Relaxed surfaces of NaPd4Cd8 (I4/mmm)

Miller indices refer to the conventional cell with roughly a = 9.5 Å, c = 5.8 Å. A slab's termination, or an adsorbate's site, needn't be the most stable one. Unless it was free, the lattice is the bulk crystal's, which may come from another functional.

A (100) slab (24 Cd, 3 Na and 12 Pd atoms), relaxed in r2SCAN with the first 13 atoms held:
39
Lattice="5.7526 0 0 0 9.4414 0 0 0 27.3319" pbc="T T F"
Cd 2.876 1.65 12.131
Cd 0 2.61 12.131
Na 2.876 4.721 12.131
Cd 0 6.832 12.131
Cd 2.876 7.791 12.131
Cd 0 0 13.781
Cd 0 4.721 14.242
Pd 1.438 2.36 14.491
Pd 4.314 2.36 14.491
Pd 1.438 7.081 14.491
Pd 4.314 7.081 14.491
Cd 2.876 0 14.74
Cd 2.876 4.721 15.201
Na 0 0 7.297
Cd 2.876 2.246 7.375
Cd 2.876 7.196 7.375
Cd 0 3.212 7.474
Cd 0 6.23 7.474
Cd 2.876 4.721 9.103
Cd 2.876 0 9.463
Pd 1.443 2.346 9.779
Pd 4.309 2.346 9.779
Pd 1.443 7.095 9.779
Pd 4.309 7.095 9.779
Cd 0 4.721 10.136
Cd 0 0 10.456
Na 0 0 16.849
Cd 0 3.082 16.816
Cd 0 6.359 16.816
Cd 2.876 2.108 16.852
Cd 2.876 7.333 16.852
Pd 1.402 2.339 19.081
Pd 4.35 2.339 19.081
Pd 1.402 7.102 19.081
Pd 4.35 7.102 19.081
Cd 2.876 0 19.211
Cd 2.876 4.721 19.169
Cd 0 4.721 19.506
Cd 0 0 19.833

A (100) slab (48 Cd, 6 Na and 24 Pd atoms), relaxed in r2SCAN with the first 30 atoms held:
78
Lattice="9.4414 0 0 0 11.5051 0 0 0 28.9822" pbc="T T F"
Cd 4.721 2.876 12.131
Cd 4.721 8.629 12.131
Cd 0 2.876 12.592
Cd 0 8.629 12.592
Pd 2.36 1.438 12.841
Pd 7.081 1.438 12.841
Pd 2.36 4.314 12.841
Pd 7.081 4.314 12.841
Pd 2.36 7.191 12.841
Pd 7.081 7.191 12.841
Pd 2.36 10.067 12.841
Pd 7.081 10.067 12.841
Cd 4.721 0 13.09
Cd 4.721 5.753 13.09
Cd 0 0 13.551
Cd 0 5.753 13.551
Cd 2.61 0 15.201
Cd 6.832 0 15.201
Cd 1.65 2.876 15.201
Na 4.721 2.876 15.201
Cd 7.791 2.876 15.201
Cd 2.61 5.753 15.201
Cd 6.832 5.753 15.201
Cd 1.65 8.629 15.201
Na 4.721 8.629 15.201
Cd 7.791 8.629 15.201
Cd 0 0 16.851
Cd 0 5.753 16.851
Cd 4.721 0 17.312
Cd 4.721 5.753 17.312
Cd 0 0.001 7.469
Cd 4.721 0 7.815
Cd 4.721 5.752 7.874
Cd 4.721 2.847 8.103
Cd 0 2.95 8.093
Cd 0 8.555 8.114
Pd 2.317 1.41 8.229
Pd 7.125 1.41 8.229
Cd 4.721 8.66 8.15
Pd 2.316 10.098 8.236
Pd 7.125 10.098 8.236
Pd 2.402 4.335 8.286
Pd 7.039 4.335 8.286
Pd 2.401 7.168 8.29
Pd 7.04 7.168 8.29
Na 0 5.749 9.727
Cd 3.083 0.004 10.501
Cd 6.359 0.004 10.501
Cd 2.095 2.865 10.482
Cd 7.346 2.865 10.482
Cd 3.011 5.75 10.547
Cd 6.43 5.75 10.547
Cd 2.097 8.641 10.485
Cd 7.344 8.641 10.485
Na 0 11.503 10.47
Pd 2.333 7.2 17.547
Pd 7.108 7.2 17.547
Pd 2.34 1.44 17.567
Pd 7.101 1.44 17.567
Pd 2.343 4.316 17.555
Pd 7.098 4.316 17.555
Pd 2.338 10.065 17.558
Pd 7.103 10.065 17.558
Cd 0 2.885 17.858
Cd 0 8.634 17.968
Cd 4.721 8.611 18.149
Cd 4.721 2.879 18.231
Cd 3.15 0.072 19.904
Cd 6.291 0.072 19.904
Cd 3.187 5.744 19.901
Cd 6.254 5.744 19.901
Na 0 0.013 20
Cd 2.217 2.895 19.965
Cd 7.225 2.895 19.965
Na 0 5.76 20.012
Cd 2.231 8.591 19.99
Cd 7.21 8.591 19.99
Cd 4.721 9.415 21.212

A (101) slab (24 Cd, 3 Na and 12 Pd atoms), relaxed in r2SCAN with the first 15 atoms held:
39
Lattice="7.2693 0 0 1.1381 7.1797 0 0 0 29.3178" pbc="T T F"
Cd 5.898 5.037 12.083
Cd 1.994 1.703 12.323
Cd 4.76 0.634 13.181
Pd 6.7 2.618 13.181
Cd 1.371 4.602 13.181
Pd 3.635 6.208 13.181
Cd 4.137 3.533 14.04
Cd 0.233 0.199 14.28
Cd 2.999 0.391 15.637
Pd 5.562 1.646 15.637
Cd 0.856 2.901 15.637
Pd 2.497 5.236 15.637
Na 6.131 5.236 15.637
Cd 3.622 3.093 16.995
Cd 8.125 6.939 17.235
Cd 4.188 3.577 7.492
Cd 6.952 2.67 8.167
Cd 3.726 6.448 8.167
Pd 4.786 1.063 8.434
Pd 1.799 4.56 8.434
Cd 6.587 5.625 9.023
Cd 2.369 2.023 9.302
Na 0.058 0.049 10.672
Pd 7.811 3.583 10.705
Pd 4.761 7.154 10.705
Cd 5.242 2.361 10.788
Cd 3.152 4.808 10.788
Pd 4.458 0.637 18.102
Cd 6.388 2.653 18.076
Pd 1.327 4.304 18.102
Cd 3.621 5.893 18.076
Cd 2.41 2.058 19.395
Cd 6.451 5.509 19.439
Pd 7.417 3.146 20.508
Pd 4.268 6.833 20.508
Cd 5.359 1.31 20.675
Cd 2.133 5.088 20.675
Cd 0.924 0.789 21.598
Na 5.204 4.444 22.104

A (111) slab (40 Cd, 5 Na and 20 Pd atoms), relaxed in r2SCAN with the first 24 atoms held:
65
Lattice="11.0559 0 0 -2.9931 10.643 0 0 0 24.9531" pbc="T T F"
Cd 0.306 1.641 10.563
Cd 6.566 9.904 10.563
Pd -0.229 4.361 10.678
Pd 5.299 4.361 10.678
Pd -1.726 9.683 10.678
Pd 3.802 9.683 10.678
Cd -0.765 7.082 10.793
Cd 1.038 9.462 10.793
Cd 2.535 3.731 11.006
Cd 5.157 7.193 11.006
Na 8.063 2.267 11.768
Cd 2.535 0.804 12.53
Cd 7.975 7.985 12.53
Cd 1.038 5.716 12.742
Cd 2.841 8.096 12.742
Pd 5.299 0.174 12.857
Pd 10.827 0.174 12.857
Pd 3.802 5.495 12.857
Pd 9.33 5.495 12.857
Cd 4.763 2.894 12.972
Cd 6.566 5.274 12.972
Cd -0.371 3.005 13.185
Cd 5.07 10.187 13.185
Na -0.458 8.723 13.947
Na 10.759 0.225 7.366
Cd -0.049 5.735 8.179
Cd 2.529 9.137 8.179
Cd 4.041 3.3 8.354
Cd 5.98 5.859 8.354
Cd 7.716 0.637 8.52
Cd 9.539 3.043 8.52
Pd 1.302 3.193 8.599
Pd -0.142 8.483 8.558
Pd 5.342 8.525 8.599
Cd 2.573 0.654 8.666
Pd 6.832 3.2 8.734
Cd 8.13 7.989 8.666
Na 2.672 6.351 9.416
Cd 5.433 1.495 10.385
Cd 8.094 5.008 10.385
Cd 2.441 3.8 14.622
Cd 5.066 7.265 14.622
Cd 6.572 1.518 14.894
Cd 8.38 3.906 14.894
Cd 1.018 1.091 15.141
Pd 3.785 1.284 15.05
Pd 9.324 1.312 15.071
Pd 2.332 6.609 15.077
Pd 7.852 6.652 15.05
Cd 7.288 9.367 15.141
Cd -0.493 6.012 15.309
Cd 2.142 9.49 15.309
Na 4.813 4.73 16.351
Pd 0.738 7.816 16.968
Pd 2.301 2.523 17.056
Pd 7.738 2.513 17.133
Pd 6.257 7.745 17.056
Cd -0.513 2.771 17.187
Cd -1.973 7.995 17.2
Cd -0.168 10.378 17.2
Cd 5.257 10.387 17.187
Cd 1.519 5.117 17.337
Cd 3.548 7.795 17.337
Cd 5.077 1.903 17.5
Cd 7.605 5.24 17.5

A (310) slab (32 Cd, 4 Na and 16 Pd atoms), relaxed in r2SCAN with the first 18 atoms held:
52
Lattice="5.7526 0 0 2.8763 14.9282 0 0 0 26.1678" pbc="T T F"
Pd 1.438 2.986 11.221
Pd 4.314 2.986 11.221
Cd 5.753 5.304 11.731
Cd 2.876 12.015 11.743
Cd 5.753 12.925 12.046
Cd 2.876 5 12.641
Na 0 0 12.714
Pd 1.438 7.464 12.714
Pd 4.314 7.464 12.714
Cd 5.753 9.928 12.786
Cd 2.876 2.003 13.381
Cd 5.753 2.913 13.685
Cd 2.876 9.625 13.697
Pd 4.314 11.943 14.207
Pd 7.191 11.943 14.207
Cd 5.753 6.044 14.728
Cd 5.753 14.261 14.716
Cd 2.876 6.954 15.032
Cd 2.88 14.177 7.454
Cd 5.752 14.707 7.718
Cd 5.761 6.615 7.858
Pd 4.289 8.897 8.416
Pd 7.22 8.9 8.418
Cd 2.878 11.242 8.671
Cd 2.879 2.915 8.79
Cd 5.755 3.935 8.932
Cd 5.753 11.168 9.024
Na 2.88 6.045 9.454
Pd 4.287 13.423 9.744
Pd 7.217 13.424 9.741
Cd 5.752 1.011 9.849
Cd 5.754 8.027 10.463
Cd 2.873 0.624 10.783
Cd 2.877 8.896 10.764
Cd 2.876 13.934 15.52
Pd 1.404 1.499 15.687
Pd 4.348 1.5 15.687
Na 5.752 9.028 15.76
Cd 2.876 3.836 16.08
Cd 2.876 10.81 16.284
Cd 5.752 12.005 16.743
Cd 5.752 3.593 16.948
Pd 1.4 5.967 17.098
Pd 4.352 5.968 17.095
Cd 2.876 0.369 17.775
Cd 5.752 0.602 18.011
Cd 2.876 8.075 18.05
Pd 4.373 10.326 18.43
Pd 7.128 10.323 18.428
Cd 5.751 7.877 18.558
Cd 2.869 12.674 18.674
Na 2.874 4.725 19.233

A (100) slab (48 Cd, 6 Na and 24 Pd atoms), relaxed in r2SCAN:
78
Lattice="5.7526 0 0 0 18.8829 0 0 0 28.9822" pbc="T T F"
Na 0 18.878 5.577
Cd 2.876 1.637 7.371
Cd 2.876 17.254 7.365
Cd 0 2.349 7.505
Cd 0 16.518 7.496
Cd 2.876 14.079 9.031
Cd 2.876 4.796 9.072
Cd 2.876 9.436 9.424
Cd 0 14.091 9.735
Pd 1.478 2.428 9.79
Pd 4.274 2.428 9.79
Cd 0 4.783 9.758
Cd 0 9.44 9.794
Pd 1.481 16.445 9.779
Pd 4.271 16.445 9.779
Pd 1.479 7.083 9.908
Pd 4.274 7.083 9.908
Pd 1.483 11.795 9.898
Pd 4.269 11.795 9.898
Cd 2.876 18.88 9.857
Cd 0 18.879 10.02
Na 2.876 14.06 12.023
Cd 0 2.612 12.103
Na 2.876 4.816 12.086
Cd 0 6.846 12.144
Cd 0 12.009 12.127
Cd 0 16.293 12.085
Cd 2.876 1.763 12.178
Cd 2.876 7.857 12.169
Cd 2.876 11.021 12.168
Cd 2.876 17.116 12.176
Cd 0 0.004 13.813
Cd 0 9.436 13.886
Cd 0 14.16 14.194
Cd 0 4.722 14.271
Pd 1.438 2.36 14.491
Pd 4.314 2.36 14.491
Pd 1.449 7.082 14.494
Pd 4.303 7.082 14.494
Pd 1.438 11.802 14.491
Pd 4.314 11.802 14.491
Pd 1.427 16.521 14.488
Pd 4.325 16.521 14.488
Cd 2.876 -0.001 14.711
Cd 2.876 9.443 14.789
Cd 2.876 14.168 15.096
Cd 2.876 4.716 15.169
Cd 0 2.957 16.804
Cd 0 6.488 16.806
Cd 0 12.583 16.815
Cd 0 15.746 16.813
Cd 2.876 16.758 16.838
Cd 2.876 2.108 16.88
Cd 2.876 7.31 16.897
Cd 2.876 11.595 16.855
Na 0 18.788 16.896
Na 0 9.544 16.959
Cd 2.876 4.724 18.962
Cd 0 4.724 19.126
Pd 1.393 11.809 19.084
Pd 4.359 11.809 19.084
Pd 1.398 16.52 19.074
Pd 4.355 16.52 19.074
Pd 1.398 2.293 19.192
Pd 4.355 2.293 19.192
Pd 1.395 7.159 19.203
Pd 4.357 7.159 19.203
Cd 2.876 9.512 19.247
Cd 2.876 14.163 19.188
Cd 2.876 18.821 19.225
Cd 0 14.168 19.558
Cd 0 18.807 19.91
Cd 0 9.525 19.951
Cd 2.876 2.371 21.478
Cd 2.876 7.086 21.486
Cd 0 3.084 21.611
Cd 0 6.35 21.618
Na 2.876 4.725 23.405
